Relaxed point defects in Ga2GeO5 (Pnnm)

Each is one defect in a periodic cell, named by the atoms that it adds and removes. Nearby atoms may have rearranged, and its site needn't be the most stable one. Unless it was free, the lattice is the bulk crystal's, which may come from another functional.

One interstitial Ag atom (AgGa16Ge8O40, charge +1), loosely relaxed in r2SCAN:
65
Lattice="8.1203 0 5.8423 -8.1203 0 5.8423 0 -8.2859 5.8423" pbc="T T T"
O -0.569 -1.14 2.885
Ga 3.012 -1.153 2.985
O -2.288 -2.955 4.362
O 1.78 -1.169 4.43
Ga 0.007 -0.05 4.416
O -0.796 -4.921 5.514
O 0.646 -7.13 5.837
Ga -1.074 -2.981 5.831
Ga 1.046 -5.243 5.88
O -4.631 -3.01 5.88
O 3.489 -3.027 5.885
Ge -6.153 -2.094 5.945
Ge 1.981 -2.072 5.942
O -0.56 -1.153 5.867
O 0.795 -3.346 6.214
O -6.123 -0.873 7.246
Ga -0.032 -8.212 7.286
O -1.746 -7.104 7.272
O 2.321 -5.366 7.318
Ga -4.044 -4.177 7.339
Ga 4.111 -4.172 7.341
O -2.171 -3.213 7.34
O 5.946 -3.204 7.331
O 1.911 -0.91 7.285
O -3.257 -0.781 8.439
O 4.851 -0.765 8.426
Ga -2.965 -7.133 8.742
Ge -2.087 -2.072 8.696
Ge 6.023 -2.06 8.689
O -0.564 -1.149 8.748
O 0.586 -7.148 8.808
Ga 5.148 -7.131 8.76
O -3.486 -5.309 8.78
O 4.651 -5.293 8.787
O -4.635 -2.995 8.76
O 3.497 -2.988 8.751
Ga 2.998 -1.163 8.794
Ge -6.016 -6.209 8.855
Ge 2.098 -6.206 8.87
O 3.278 -7.491 9.11
O -4.844 -7.495 9.232
O -5.933 -5.08 10.225
O 2.168 -5.05 10.207
Ga -4.04 -4.102 10.2
Ga 4.067 -4.097 10.199
O -2.293 -2.963 10.215
O -1.886 -7.374 10.261
O 6.256 -7.355 10.264
O 1.799 -1.166 10.282
Ga -0.007 -0.033 10.256
O -0.773 -4.892 11.327
Ge -1.877 -6.223 11.612
Ge 6.144 -6.201 11.604
Ag -4.881 -7.443 11.738
O 0.515 -7.103 11.683
O -3.46 -5.348 11.661
Ga 1.084 -5.278 11.725
O 4.63 -5.287 11.657
Ga -1.06 -2.981 11.675
O -0.536 -1.146 11.713
O 0.797 -3.356 12.108
Ga 0.011 -8.253 13.133
O -1.764 -7.127 13.13
O 2.315 -5.342 13.176
O 0.595 -7.151 14.648

One interstitial Ag atom (AgGa16Ge8O40, charge +3), loosely relaxed in r2SCAN:
65
Lattice="8.1203 0 5.8423 -8.1203 0 5.8423 0 -8.2859 5.8423" pbc="T T T"
O -0.642 -1.073 2.897
Ga 2.878 -1.148 2.959
O 1.645 -1.209 4.442
Ga -0.046 -0.01 4.407
O -2.358 -2.727 4.466
O -0.781 -4.919 5.365
O 0.497 -7.083 5.837
Ga 1.112 -5.295 5.875
Ga -0.963 -3.138 5.902
O 3.507 -2.97 5.918
O -4.678 -2.753 5.916
Ag -3.011 -1.377 5.928
O -0.861 -1.143 5.922
Ge 2.003 -2.054 5.959
O 0.834 -3.348 6.272
Ga -0.024 -8.158 7.316
O -1.773 -7.039 7.278
O 2.329 -5.347 7.344
O 1.808 -0.902 7.29
O -6.271 -0.824 7.304
Ga -4.08 -4.194 7.377
Ga 4.067 -4.175 7.358
O -2.127 -3.285 7.38
O 5.989 -3.247 7.381
O -3.266 -0.815 7.971
O 4.809 -0.728 8.326
Ge 5.962 -2.006 8.629
Ga -3.016 -7.092 8.731
Ga 5.155 -7.082 8.72
Ge -2.142 -2.092 8.709
O 0.613 -7.125 8.84
O -3.491 -5.254 8.821
O 4.578 -5.293 8.818
O -4.51 -2.886 8.795
O 3.551 -2.935 8.787
O -0.674 -1.073 8.756
Ga 2.957 -1.089 8.774
Ge 2.166 -6.259 8.852
Ge -6.02 -6.175 8.875
O 3.341 -7.585 9.149
O -4.86 -7.465 9.154
O 2.196 -5.114 10.228
O -5.935 -5.003 10.209
Ga -4.06 -4.087 10.248
Ga 3.899 -4.136 10.206
O 1.731 -1.108 10.208
O -1.966 -7.399 10.293
O 6.181 -7.389 10.265
O -2.309 -2.879 10.27
O -0.766 -4.93 11.28
Ge -1.958 -6.18 11.596
Ge 6.145 -6.184 11.58
O 0.516 -7.168 11.685
Ga 1.075 -5.323 11.729
O -3.462 -5.245 11.683
O 4.659 -5.155 11.654
Ga -1.046 -3.039 11.689
O -0.352 -1.223 11.728
Ge 1.718 -1.927 11.769
O 0.837 -3.411 12.075
O -1.753 -7.05 13.128
Ga -0.018 -8.188 13.187
O 2.331 -5.313 13.176
O 0.569 -7.085 14.662
Ga -0.022 -8.279 16.092

One interstitial Ag atom (AgGa16Ge8O40, charge -1), relaxed in r2SCAN:
65
Lattice="8.1203 0 5.8423 -8.1203 0 5.8423 0 -8.2859 5.8423" pbc="T T T"
O -0.528 -1.157 2.867
O -2.295 -2.965 4.36
O 1.745 -1.163 4.359
O -0.801 -4.947 5.503
O 0.652 -7.15 5.821
Ga -1.074 -2.987 5.806
O -0.52 -1.16 5.844
Ga 1.06 -5.283 5.857
O -4.695 -3.032 5.86
O 3.451 -2.85 5.86
Ge 1.895 -2.01 5.903
O 0.78 -3.357 6.157
O -1.76 -7.133 7.238
O -6.175 -0.95 7.235
Ga 0.001 -8.251 7.251
O 2.283 -5.28 7.315
Ga -4.116 -4.196 7.317
Ga 4.044 -4.09 7.323
O -2.174 -3.21 7.309
O 1.874 -0.924 7.303
O 5.934 -3.179 7.361
O 4.878 -0.782 8.438
O -3.236 -0.818 8.472
O 0.645 -7.153 8.725
Ga -2.937 -7.121 8.743
O -4.68 -2.992 8.725
Ge -2.032 -2.081 8.67
Ge 6.063 -2.051 8.703
O -0.513 -1.174 8.733
Ge -5.987 -6.187 8.835
Ge 2.151 -6.208 8.823
O -3.534 -5.298 8.757
O 4.573 -5.305 8.763
O 3.447 -2.981 8.763
Ga -5.11 -1.151 8.795
Ga 3.016 -1.138 8.769
O -4.82 -7.491 9.072
O 3.3 -7.516 9.114
O -1.696 -7.299 10.121
Ga 0.016 -8.273 10.229
O 6.239 -7.375 10.246
O -5.949 -5.057 10.201
O 2.131 -5.089 10.198
Ga 3.996 -4.131 10.187
Ga -4.086 -4.027 10.187
O -2.258 -2.995 10.16
O 1.825 -1.14 10.263
Ga 0.019 -0.056 10.253
O -0.935 -5.128 11.518
O 0.763 -7.228 11.647
Ge 6.134 -6.222 11.579
O 4.619 -5.294 11.642
O -3.448 -4.977 11.645
Ge -2.308 -6.463 11.67
Ga 0.95 -5.379 11.691
Ga -1.135 -3.185 11.66
Ge 1.877 -2.126 11.736
O -0.483 -1.223 11.692
Ag -4.488 -7.737 11.841
O 0.734 -3.441 11.933
Ga 0.045 -8.212 13.121
O -1.561 -7.101 13.247
O 2.242 -5.292 13.156
Ga -2.95 -7.152 14.53
O 0.647 -7.159 14.683

One interstitial Ag atom (AgGa16Ge8O40, charge +2, atomic moments summing to 0.9 μB), loosely relaxed in r2SCAN:
65
Lattice="8.1203 0 5.8423 -8.1203 0 5.8423 0 -8.2859 5.8423" pbc="T T T"
O -0.598 -1.094 2.899
Ga 2.936 -1.135 2.957
O -2.334 -2.794 4.438
O 1.707 -1.169 4.439
Ga -0.001 -0.031 4.417
O -0.788 -4.926 5.45
O 0.548 -7.1 5.843
Ga 1.101 -5.293 5.879
Ga -0.996 -3.091 5.865
O 3.51 -2.97 5.905
O -4.688 -2.831 5.899
Ge 2.004 -2.054 5.947
Ag -3.062 -1.188 5.892
O -0.747 -1.139 5.894
O 0.824 -3.34 6.208
Ga -0.012 -8.185 7.302
O -1.784 -7.079 7.272
O -2.159 -3.219 7.349
O -6.255 -0.859 7.302
O 1.836 -0.911 7.289
O 2.303 -5.314 7.356
Ga -4.095 -4.172 7.364
Ga 4.06 -4.17 7.359
O 5.972 -3.228 7.362
O -3.263 -0.786 8.168
O 4.831 -0.759 8.408
Ga -3.013 -7.102 8.732
Ga 5.138 -7.093 8.742
Ge -2.11 -2.066 8.71
Ge 6.012 -2.033 8.657
O 0.576 -7.113 8.831
O -3.484 -5.262 8.802
O 4.612 -5.277 8.816
O 3.492 -2.959 8.774
O -4.585 -2.928 8.787
O -0.616 -1.095 8.753
Ga 2.964 -1.116 8.784
Ge -6.026 -6.182 8.863
Ge 2.12 -6.232 8.858
O -4.863 -7.475 9.114
O 3.297 -7.532 9.13
O 2.179 -5.089 10.227
O -5.94 -5.032 10.211
Ga -4.07 -4.092 10.229
Ga 3.917 -4.117 10.212
O -2.309 -2.905 10.241
O 1.755 -1.11 10.239
O -1.984 -7.407 10.305
O 6.195 -7.371 10.27
O -0.79 -4.927 11.29
Ge -1.973 -6.181 11.601
Ge 6.127 -6.187 11.598
O 0.54 -7.146 11.685
O -3.485 -5.255 11.68
Ga 1.061 -5.308 11.73
O 4.635 -5.192 11.662
Ga -1.066 -3.018 11.675
O -0.404 -1.201 11.715
Ge 1.779 -1.984 11.776
O 0.794 -3.403 12.068
O -1.781 -7.087 13.116
Ga 0.001 -8.208 13.164
O 2.308 -5.297 13.18
O 0.562 -7.088 14.652
Ga -0.004 -8.282 16.097

One O vacancy (Ga16Ge8O39), relaxed in HSE06:
63
Lattice="8.1299 0 5.8448 0 0 11.6895 -8.1299 -8.2958 -11.6895" pbc="T T T"
O -4.88 -7.476 -8.759
O -3.368 -5.194 -5.845
O -1.792 -7.125 -4.414
O -4.88 -7.476 -2.931
O 0.591 -7.169 -2.918
Ga -2.994 -7.115 -2.937
Ge -6.057 -6.21 -2.941
O -3.507 -5.272 -2.916
O 2.212 -5.203 -1.482
O -2.199 -3.096 -1.493
O -1.879 -7.247 -1.432
O 0.597 -7.172 0
Ge -2.003 -6.253 0
O -3.49 -5.295 0
Ga 1.049 -5.313 0
O -0.816 -4.976 0
O 0.814 -3.327 0
Ga -1.053 -2.997 0
Ge 2.002 -2.057 0
O -0.611 -1.132 0
O -1.879 -7.247 1.432
O 1.865 -1.056 1.433
Ga -0.001 -0.024 1.439
O 2.212 -5.203 1.482
Ga 4.067 -4.127 1.504
O -2.199 -3.096 1.493
O 0.591 -7.169 2.918
Ga -2.994 -7.115 2.937
Ge -6.057 -6.21 2.941
O -3.507 -5.272 2.916
O 3.497 -2.991 2.923
Ge 6.039 -2.056 2.945
O -0.588 -1.136 2.915
Ga 2.973 -1.158 2.996
O 4.868 -0.789 3.034
O 2.158 -5.176 4.326
O -2.206 -3.058 4.335
O -1.792 -7.125 4.414
Ga 4.091 -4.108 4.367
O 1.788 -1.144 4.447
Ga 0.092 -0.046 4.418
O 0.57 -7.186 5.845
Ge -1.87 -6.122 5.845
Ga 1.156 -5.445 5.845
O -0.623 -4.814 5.845
O 3.403 -3.068 5.845
Ga -1.098 -2.927 5.845
Ge 1.69 -2.36 5.845
O -0.631 -1.132 5.845
O 1.788 -1.144 7.242
Ga 4.091 -4.108 7.322
Ga 0.092 -0.046 7.271
O 2.158 -5.176 7.363
O -2.206 -3.058 7.354
Ge 6.039 -2.056 8.745
Ga 2.973 -1.158 8.693
O 4.868 -0.789 8.656
O 3.497 -2.991 8.767
O -0.588 -1.136 8.775
Ga 4.067 -4.127 10.186
O 1.865 -1.056 10.256
Ga -0.001 -0.024 10.251
O 3.488 -3.008 11.69
